Relaxed structures from a DFT study of RhH(PF3)4 adsorbed on Al/Rh-terminated RhAl(110)

They can include metastable forms and reference structures, such as a clean host or a free molecule. Learned potentials proposed many of the starting structures, and made any amorphous part.

A slab (Al56F12HP4Rh57), relaxed in rev-vdW-DF2 with the first 56 atoms held:
130
Lattice="14.6469 0 0 -4.8823 12.0831 0 0 0 27.5" pbc="T T F"
Al 3.662 0 6
Al 10.985 0 6
Rh 1.221 0.863 6
Rh 8.544 0.863 6
Al 6.103 1.726 6
Al 13.426 1.726 6
Rh 3.662 2.589 6
Rh 10.985 2.589 6
Al 1.221 3.452 6
Al 8.544 3.452 6
Rh -1.221 4.315 6
Rh 6.103 4.315 6
Al 3.662 5.178 6
Al 10.985 5.178 6
Rh 1.221 6.042 6
Rh 8.544 6.042 6
Al -1.221 6.905 6
Al 6.103 6.905 6
Rh 3.662 7.768 6
Rh 10.985 7.768 6
Al 1.221 8.631 6
Al 8.544 8.631 6
Rh -1.221 9.494 6
Rh 6.103 9.494 6
Al -3.662 10.357 6
Al 3.662 10.357 6
Rh 1.221 11.22 6
Rh 8.544 11.22 6
Al 0 0 8.114
Al 7.323 0 8.114
Rh 4.882 0.863 8.114
Rh 12.206 0.863 8.114
Al 2.441 1.726 8.114
Al 9.765 1.726 8.114
Rh 0 2.589 8.114
Rh 7.323 2.589 8.114
Al 4.882 3.452 8.114
Al 12.206 3.452 8.114
Rh 2.441 4.315 8.114
Rh 9.765 4.315 8.114
Al 0 5.178 8.114
Al 7.323 5.178 8.114
Rh -2.441 6.042 8.114
Rh 4.882 6.042 8.114
Al 2.441 6.905 8.114
Al 9.765 6.905 8.114
Rh 0 7.768 8.114
Rh 7.323 7.768 8.114
Al -2.441 8.631 8.114
Al 4.882 8.631 8.114
Rh 2.441 9.494 8.114
Rh 9.765 9.494 8.114
Al 0 10.357 8.114
Al 7.323 10.357 8.114
Rh -2.441 11.22 8.114
Rh 4.882 11.22 8.114
Al 10.988 0.004 10.238
Rh 1.221 0.862 10.178
Rh 8.545 0.863 10.18
Al 6.103 1.724 10.236
Al 13.426 1.726 10.238
Rh 3.662 2.592 10.182
Rh 10.986 2.591 10.18
Al 1.219 3.45 10.236
Al 8.547 3.452 10.236
Rh -1.22 4.316 10.179
Rh 6.089 4.335 10.197
Al 10.987 5.178 10.237
Rh 1.223 6.038 10.18
Rh 8.539 6.044 10.181
Al -1.223 6.903 10.237
Rh 3.674 7.751 10.196
Rh 10.985 7.767 10.178
Al 1.217 8.63 10.234
Al 8.546 8.633 10.236
Rh -1.222 9.491 10.18
Rh 6.105 9.492 10.18
Al -3.661 10.356 10.237
Al 3.663 10.361 10.234
Rh 1.22 11.22 10.179
Rh 8.544 11.221 10.179
Al -1.222 12.08 10.237
Al 3.667 5.183 10.27
Al 6.097 6.902 10.27
Rh 4.881 0.856 12.239
Rh 12.207 0.869 12.244
Rh -0.002 2.586 12.239
Rh 7.324 2.589 12.235
Rh 2.432 4.304 12.249
Rh 9.769 4.316 12.239
Rh -2.441 6.041 12.243
Rh -0.006 7.765 12.239
Rh 7.335 7.775 12.249
Rh 2.442 9.493 12.227
Rh 9.767 9.496 12.239
Rh -2.442 11.213 12.243
Rh 4.886 11.227 12.24
Al 0 -0.001 12.425
Al 7.324 0.001 12.415
Al 2.433 1.705 12.404
Al 9.769 1.731 12.423
Al 4.887 3.436 12.386
Al 12.208 3.453 12.425
Al -0.015 5.175 12.415
Al 7.337 5.17 12.387
Rh 4.875 6.051 12.395
Al 2.418 6.902 12.381
Al 9.782 6.906 12.404
Al -2.444 8.629 12.425
Al 4.891 8.653 12.381
Al -0.004 10.353 12.418
Al 7.331 10.375 12.415
H 4.757 6.216 14.415
F 4.491 2.989 15.376
F 2.351 4.035 15.377
F 7.895 5.417 15.381
F 7.601 7.782 15.377
F 1.996 8.034 15.459
F 3.939 9.419 15.461
P 3.768 4.226 16.055
P 6.96 6.505 16.056
P 3.437 8.067 16.111
Rh 4.742 6.236 16.177
F 3.428 3.523 17.433
F 7.734 6.6 17.435
F 3.01 8.664 17.515
P 4.764 6.204 18.431
F 5.572 5.071 19.159
F 3.402 6.058 19.2
F 5.343 7.445 19.201

A slab (Al56F12HP4Rh57), relaxed in rev-vdW-DF2 with the first 56 atoms held:
130
Lattice="14.6469 0 0 -4.8823 12.0831 0 0 0 27.5" pbc="T T F"
Al 3.662 0 6
Al 10.985 0 6
Rh 1.221 0.863 6
Rh 8.544 0.863 6
Al 6.103 1.726 6
Al 13.426 1.726 6
Rh 3.662 2.589 6
Rh 10.985 2.589 6
Al 1.221 3.452 6
Al 8.544 3.452 6
Rh -1.221 4.315 6
Rh 6.103 4.315 6
Al 3.662 5.178 6
Al 10.985 5.178 6
Rh 1.221 6.042 6
Rh 8.544 6.042 6
Al -1.221 6.905 6
Al 6.103 6.905 6
Rh 3.662 7.768 6
Rh 10.985 7.768 6
Al 1.221 8.631 6
Al 8.544 8.631 6
Rh -1.221 9.494 6
Rh 6.103 9.494 6
Al -3.662 10.357 6
Al 3.662 10.357 6
Rh 1.221 11.22 6
Rh 8.544 11.22 6
Al 0 0 8.114
Al 7.323 0 8.114
Rh 4.882 0.863 8.114
Rh 12.206 0.863 8.114
Al 2.441 1.726 8.114
Al 9.765 1.726 8.114
Rh 0 2.589 8.114
Rh 7.323 2.589 8.114
Al 4.882 3.452 8.114
Al 12.206 3.452 8.114
Rh 2.441 4.315 8.114
Rh 9.765 4.315 8.114
Al 0 5.178 8.114
Al 7.323 5.178 8.114
Rh -2.441 6.042 8.114
Rh 4.882 6.042 8.114
Al 2.441 6.905 8.114
Al 9.765 6.905 8.114
Rh 0 7.768 8.114
Rh 7.323 7.768 8.114
Al -2.441 8.631 8.114
Al 4.882 8.631 8.114
Rh 2.441 9.494 8.114
Rh 9.765 9.494 8.114
Al 0 10.357 8.114
Al 7.323 10.357 8.114
Rh -2.441 11.22 8.114
Rh 4.882 11.22 8.114
Al 3.663 0 10.239
Al 10.985 0 10.239
Rh 1.218 0.867 10.184
Rh 8.544 0.863 10.181
Al 6.103 1.726 10.24
Al 13.429 1.728 10.247
Rh 3.661 2.59 10.181
Rh 10.985 2.588 10.181
Al 1.218 3.451 10.247
Al 8.543 3.452 10.239
Rh -1.219 4.313 10.183
Rh 6.103 4.315 10.181
Al 3.662 5.179 10.239
Al 10.983 5.178 10.238
Rh 1.221 6.042 10.181
Rh 8.543 6.041 10.181
Al -1.22 6.906 10.238
Al 6.103 6.904 10.24
Rh 3.662 7.768 10.181
Rh 10.985 7.768 10.181
Al 1.222 8.632 10.24
Al 8.543 8.63 10.24
Rh -1.22 9.494 10.181
Rh 6.103 9.493 10.181
Al -3.662 10.356 10.239
Al 3.662 10.357 10.24
Rh 1.221 11.22 10.181
Rh 8.544 11.221 10.182
Rh 4.883 0.863 12.242
Rh 12.205 0.861 12.245
Rh 7.324 2.589 12.245
Rh 2.443 4.316 12.246
Rh 9.763 4.314 12.242
Rh -2.441 6.042 12.239
Rh 4.882 6.042 12.243
Rh 0.002 7.77 12.243
Rh 7.323 7.766 12.245
Rh 2.442 9.495 12.245
Rh 9.764 9.492 12.243
Rh -2.44 11.219 12.241
Rh 4.882 11.22 12.243
Rh -0.002 2.592 12.276
Al 7.324 0 12.422
Al 2.442 1.722 12.411
Al 9.761 1.725 12.419
Al 4.887 3.452 12.416
Al 12.201 3.45 12.405
Al 0.003 5.183 12.404
Al 7.322 5.178 12.422
Al 2.443 6.909 12.419
Al 9.762 6.904 12.419
Al -2.441 8.632 12.418
Al 4.882 8.63 12.421
Al 0.002 10.359 12.421
Al 7.322 10.351 12.416
Al -4.879 12.08 12.411
H -0.186 2.853 15.091
F 2.805 1.938 15.636
F 9.364 11.81 15.647
F 12.114 0.768 15.675
F 2.603 4.302 15.685
F 11.831 4.589 15.703
F -0.856 5.93 15.7
P 13.49 0.868 16.443
P 2.015 3.047 16.443
P -1.44 4.683 16.477
Rh -0.186 2.854 16.727
F 13.093 0.013 17.714
F 2.957 3.099 17.714
F -1.961 5.449 17.759
P -0.173 2.834 18.98
F 0.55 1.653 19.724
F 13.102 2.792 19.747
F 0.49 4.037 19.746

A slab (Al56F12HP4Rh57), relaxed in rev-vdW-DF2 with the first 56 atoms held:
130
Lattice="14.6469 0 0 -4.8823 12.0831 0 0 0 27.5" pbc="T T F"
Al 3.662 0 6
Al 10.985 0 6
Rh 1.221 0.863 6
Rh 8.544 0.863 6
Al 6.103 1.726 6
Al 13.426 1.726 6
Rh 3.662 2.589 6
Rh 10.985 2.589 6
Al 1.221 3.452 6
Al 8.544 3.452 6
Rh -1.221 4.315 6
Rh 6.103 4.315 6
Al 3.662 5.178 6
Al 10.985 5.178 6
Rh 1.221 6.042 6
Rh 8.544 6.042 6
Al -1.221 6.905 6
Al 6.103 6.905 6
Rh 3.662 7.768 6
Rh 10.985 7.768 6
Al 1.221 8.631 6
Al 8.544 8.631 6
Rh -1.221 9.494 6
Rh 6.103 9.494 6
Al -3.662 10.357 6
Al 3.662 10.357 6
Rh 1.221 11.22 6
Rh 8.544 11.22 6
Al 0 0 8.114
Al 7.323 0 8.114
Rh 4.882 0.863 8.114
Rh 12.206 0.863 8.114
Al 2.441 1.726 8.114
Al 9.765 1.726 8.114
Rh 0 2.589 8.114
Rh 7.323 2.589 8.114
Al 4.882 3.452 8.114
Al 12.206 3.452 8.114
Rh 2.441 4.315 8.114
Rh 9.765 4.315 8.114
Al 0 5.178 8.114
Al 7.323 5.178 8.114
Rh -2.441 6.042 8.114
Rh 4.882 6.042 8.114
Al 2.441 6.905 8.114
Al 9.765 6.905 8.114
Rh 0 7.768 8.114
Rh 7.323 7.768 8.114
Al -2.441 8.631 8.114
Al 4.882 8.631 8.114
Rh 2.441 9.494 8.114
Rh 9.765 9.494 8.114
Al 0 10.357 8.114
Al 7.323 10.357 8.114
Rh -2.441 11.22 8.114
Rh 4.882 11.22 8.114
Al 3.661 0.001 10.237
Rh 1.221 0.866 10.18
Rh 8.542 0.864 10.18
Al 6.101 1.724 10.236
Al 13.43 1.727 10.234
Rh 3.662 2.59 10.178
Rh 10.973 2.606 10.196
Al 1.222 3.454 10.237
Rh -1.223 4.319 10.18
Rh 6.107 4.313 10.181
Al 3.66 5.178 10.237
Rh 1.22 6.041 10.179
Rh 8.558 6.022 10.197
Al -1.219 6.907 10.236
Al 6.1 6.905 10.236
Rh 3.66 7.766 10.18
Rh 10.985 7.764 10.182
Al 1.221 8.631 10.238
Al 8.544 8.633 10.236
Rh -1.221 9.495 10.178
Rh 6.102 9.494 10.18
Al -3.66 10.36 10.238
Al 3.659 10.353 10.238
Rh 1.221 11.219 10.179
Rh 8.545 11.22 10.179
Al 6.102 12.08 10.234
Al 8.55 3.454 10.27
Al 10.98 5.174 10.27
Rh 4.88 0.861 12.239
Rh 12.205 0.864 12.227
Rh 0.005 2.592 12.239
Rh 7.312 2.582 12.249
Rh 2.44 4.316 12.243
Rh 4.877 6.041 12.238
Rh -2.432 6.052 12.249
Rh 0.002 7.771 12.239
Rh 7.323 7.768 12.235
Rh 2.44 9.489 12.244
Rh 9.765 9.501 12.24
Rh -2.44 11.227 12.243
Rh 4.879 11.212 12.239
Al 0.004 0.004 12.418
Al 2.444 1.728 12.425
Al 9.754 1.704 12.379
Al 4.865 3.45 12.404
Al 12.229 3.454 12.382
Rh 9.771 4.305 12.396
Al 0.015 5.182 12.414
Al 7.31 5.187 12.385
Al 2.439 6.904 12.424
Al 9.76 6.921 12.388
Al 4.878 8.626 12.422
Al -2.433 8.652 12.403
Al 0 10.358 12.425
Al 7.323 10.356 12.415
Al 2.433 12.066 12.416
H 9.881 4.139 14.413
F 6.99 2.662 15.393
F 6.772 5.035 15.37
F -2.292 6.243 15.36
F 10.251 7.361 15.387
F 10.567 0.911 15.457
F 12.571 2.208 15.464
P 11.127 2.239 16.111
P 7.671 3.926 16.058
P 10.939 6.097 16.051
Rh 9.897 4.121 16.176
F 6.894 3.871 17.438
F 11.316 6.781 17.429
F 11.523 1.621 17.515
P 9.88 4.157 18.43
F 9.25 2.942 19.202
F 11.247 4.246 19.197
F 9.12 5.324 19.157

A slab (Al56F12HP4Rh57), relaxed in rev-vdW-DF2 with the first 56 atoms held:
130
Lattice="14.6469 0 0 -4.8823 12.0831 0 0 0 27.5" pbc="T T F"
Al 3.662 0 6
Al 10.985 0 6
Rh 1.221 0.863 6
Rh 8.544 0.863 6
Al 6.103 1.726 6
Al 13.426 1.726 6
Rh 3.662 2.589 6
Rh 10.985 2.589 6
Al 1.221 3.452 6
Al 8.544 3.452 6
Rh -1.221 4.315 6
Rh 6.103 4.315 6
Al 3.662 5.178 6
Al 10.985 5.178 6
Rh 1.221 6.042 6
Rh 8.544 6.042 6
Al -1.221 6.905 6
Al 6.103 6.905 6
Rh 3.662 7.768 6
Rh 10.985 7.768 6
Al 1.221 8.631 6
Al 8.544 8.631 6
Rh -1.221 9.494 6
Rh 6.103 9.494 6
Al -3.662 10.357 6
Al 3.662 10.357 6
Rh 1.221 11.22 6
Rh 8.544 11.22 6
Al 0 0 8.114
Al 7.323 0 8.114
Rh 4.882 0.863 8.114
Rh 12.206 0.863 8.114
Al 2.441 1.726 8.114
Al 9.765 1.726 8.114
Rh 0 2.589 8.114
Rh 7.323 2.589 8.114
Al 4.882 3.452 8.114
Al 12.206 3.452 8.114
Rh 2.441 4.315 8.114
Rh 9.765 4.315 8.114
Al 0 5.178 8.114
Al 7.323 5.178 8.114
Rh -2.441 6.042 8.114
Rh 4.882 6.042 8.114
Al 2.441 6.905 8.114
Al 9.765 6.905 8.114
Rh 0 7.768 8.114
Rh 7.323 7.768 8.114
Al -2.441 8.631 8.114
Al 4.882 8.631 8.114
Rh 2.441 9.494 8.114
Rh 9.765 9.494 8.114
Al 0 10.357 8.114
Al 7.323 10.357 8.114
Rh -2.441 11.22 8.114
Rh 4.882 11.22 8.114
Al 3.662 0 10.239
Al 10.988 0.002 10.247
Rh 1.22 0.864 10.181
Rh 8.544 0.862 10.181
Al 6.102 1.726 10.24
Al 13.424 1.725 10.247
Rh 3.662 2.589 10.181
Rh 10.987 2.587 10.182
Al 1.221 3.452 10.239
Al 8.542 3.452 10.238
Rh -1.22 4.316 10.181
Rh 6.102 4.315 10.181
Al 3.662 5.178 10.24
Al 10.985 5.18 10.238
Rh 1.221 6.042 10.181
Rh 8.544 6.041 10.181
Al -1.219 6.906 10.24
Al 6.103 6.904 10.24
Rh 3.662 7.767 10.181
Rh 10.986 7.768 10.181
Al 1.221 8.631 10.24
Al 8.544 8.63 10.239
Rh -1.22 9.494 10.181
Rh 6.103 9.495 10.182
Al -3.661 10.357 10.239
Al 3.662 10.357 10.239
Rh 1.221 11.22 10.181
Rh 8.541 11.223 10.184
Rh 4.883 0.863 12.245
Rh 0.002 2.589 12.246
Rh 7.322 2.588 12.243
Rh 2.441 4.315 12.243
Rh 9.765 4.315 12.239
Rh -2.439 6.044 12.242
Rh 4.882 6.04 12.245
Rh 0.001 7.769 12.245
Rh 7.324 7.766 12.244
Rh 2.442 9.494 12.243
Rh 9.765 9.493 12.241
Rh -2.44 11.221 12.242
Rh 4.882 11.218 12.245
Rh 12.205 0.866 12.275
Al 7.319 0 12.418
Al 2.445 1.726 12.417
Al 9.76 1.725 12.407
Al 4.882 3.451 12.422
Al 12.211 3.457 12.401
Al 0.002 5.182 12.42
Al 7.322 5.178 12.419
Al 2.441 6.905 12.421
Al 9.765 6.905 12.418
Al -2.439 8.633 12.42
Al 4.881 8.626 12.416
Al 0.001 10.357 12.422
Al 7.326 10.355 12.414
Al -4.881 12.079 12.408
H 12.072 1.166 15.099
F -4.59 12.038 15.618
F 0.355 2.325 15.72
F 9.646 3.192 15.711
F 11.752 4.289 15.684
F 6.653 10.157 15.677
F 4.646 11.423 15.658
P 6.012 11.38 16.45
P -0.369 1.126 16.453
P 11.028 3.127 16.476
Rh 12.068 1.17 16.735
F 0.573 1.045 17.721
F 5.503 10.588 17.721
F 10.611 3.961 17.754
P 12.074 1.155 18.988
F 7.73 11.965 19.736
F 10.711 1.319 19.753
F 12.907 2.247 19.751
